Relaxed surfaces of Mg3H16P2O16 (C2/c)

Miller indices refer to the conventional cell with roughly a = 4.7 Å, b = 27.9 Å, c = 10.0 Å, beta = 101.4°. A slab's termination, or an adsorbate's site, needn't be the most stable one. Unless it was free, the lattice is the bulk crystal's, which may come from another functional.

A (010) slab (32 H, 6 Mg, 32 O and 4 P atoms), relaxed in r2SCAN+rVV10:
74
Lattice="4.6342 0 0 -2.0916 9.6484 0 0 0 28.5142" pbc="T T F"
H 0.223 0.594 7.73
H 3.365 4.231 7.73
O 0.566 1.401 8.122
O 3.023 3.423 8.122
H 1.421 1.161 8.569
H 2.168 3.663 8.569
H 0.076 5.325 9.45
H 1.421 9.148 9.45
O -0.367 6.206 9.472
O 1.864 8.266 9.472
Mg -0.523 2.412 9.575
O 2.627 0.963 9.741
O 0.962 3.861 9.741
H -1.255 6.022 9.851
H 2.752 8.451 9.851
Mg 0.748 7.236 10.905
P 1.842 0.628 11.042
P 1.747 4.196 11.042
O 2.074 5.713 10.999
O -0.577 8.76 10.999
O 0.515 1.403 11.052
O 3.073 3.422 11.052
H -1.25 6.034 12.031
H 2.746 8.439 12.031
O 2.655 0.918 12.314
O 0.934 3.906 12.314
Mg -0.523 2.412 12.517
O -0.391 6.294 12.456
O 1.888 8.178 12.456
H 0.061 5.438 12.655
H 1.436 9.034 12.655
H 1.4 1.173 13.647
H 2.189 3.651 13.647
H 1.954 6.861 13.748
H -0.457 7.612 13.748
O 0.527 1.447 14.002
O 3.062 3.377 14.002
O 1.798 6.272 14.512
O -0.301 8.201 14.512
H 0.683 2.037 14.766
H 2.906 2.787 14.766
H 2.671 5.997 14.867
H -1.174 8.475 14.867
H 3.424 0.614 15.86
H 0.164 4.21 15.86
Mg 0.748 7.236 15.997
O 2.972 1.47 16.059
O 0.617 3.354 16.059
O -0.708 5.742 16.2
O 2.205 8.731 16.2
H 2.113 1.209 16.483
H 1.475 3.615 16.483
O 0.802 0.889 17.515
O 2.786 3.936 17.515
P 3.113 5.453 17.472
O 1.786 6.227 17.462
O -0.29 8.246 17.462
P -1.616 9.02 17.472
Mg -0.523 2.412 17.609
H 2.108 1.198 18.663
H 1.481 3.626 18.663
O -0.736 5.787 18.773
O 2.233 8.685 18.773
Mg 0.748 7.236 18.939
O 2.996 1.382 19.042
O 0.593 3.442 19.042
H 3.439 0.501 19.065
H 0.15 4.323 19.065
H 2.692 5.985 19.945
H -1.195 8.487 19.945
O 1.837 6.225 20.392
O -0.34 8.247 20.392
H 1.494 5.418 20.785
H 0.003 9.055 20.785

A (010) slab (32 H, 6 Mg, 32 O and 4 P atoms), relaxed in r2SCAN+rVV10:
74
Lattice="4.6342 0 0 -2.0916 9.6484 0 0 0 28.8975" pbc="T T F"
H -0.833 5.426 7.576
H 2.329 9.047 7.576
O -0.488 6.227 7.979
O 1.984 8.245 7.979
H 0.37 5.982 8.416
H 1.127 8.49 8.416
H 1.119 0.527 9.324
H 2.469 4.298 9.324
O 0.681 1.406 9.375
O 2.908 3.418 9.375
Mg -1.569 7.236 9.439
O 1.575 5.785 9.593
O -0.078 8.688 9.593
H -0.209 1.216 9.747
H 3.798 3.608 9.747
Mg 1.794 2.412 10.841
O 3.119 0.887 10.875
O 0.47 3.937 10.875
P 0.789 5.453 10.892
O -0.531 6.233 10.915
O 2.028 8.24 10.915
P 0.707 9.02 10.892
H -0.219 1.209 11.97
H 3.807 3.615 11.97
O 1.617 5.744 12.161
O -0.12 8.728 12.161
H 1.104 0.484 12.376
O 0.675 1.386 12.355
O 2.913 3.438 12.355
H 2.485 4.34 12.376
Mg -1.569 7.236 12.407
H 0.398 6.018 13.468
H 1.098 8.455 13.468
O -0.494 6.24 13.805
O 1.991 8.233 13.805
H 0.574 1.461 14.115
H 3.015 3.364 14.115
H -0.472 6.285 14.783
H 1.969 8.188 14.783
O 0.551 1.416 15.093
O 3.037 3.408 15.093
H 1.444 1.194 15.43
H 2.144 3.63 15.43
Mg -0.523 2.412 16.49
H 0.058 5.308 16.521
O -0.371 6.21 16.542
O 1.868 8.263 16.542
H 1.439 9.164 16.521
O 2.662 0.92 16.737
O 0.926 3.904 16.737
H -1.265 6.034 16.927
H 2.762 8.439 16.927
P 1.835 0.629 18.005
O 0.515 1.409 17.983
O 3.074 3.416 17.983
P 1.753 4.196 18.005
O 2.073 5.711 18.023
O -0.576 8.761 18.023
Mg 0.748 7.236 18.056
H -1.255 6.04 19.151
H 2.752 8.432 19.151
O 2.621 0.961 19.304
O 0.967 3.864 19.304
Mg -0.523 2.412 19.459
O -0.365 6.23 19.522
O 1.862 8.242 19.522
H 0.074 5.351 19.573
H 1.423 9.122 19.573
H 1.416 1.158 20.481
H 2.173 3.666 20.481
O 0.558 1.403 20.918
O 3.03 3.421 20.918
H 0.213 0.601 21.322
H 3.375 4.223 21.322
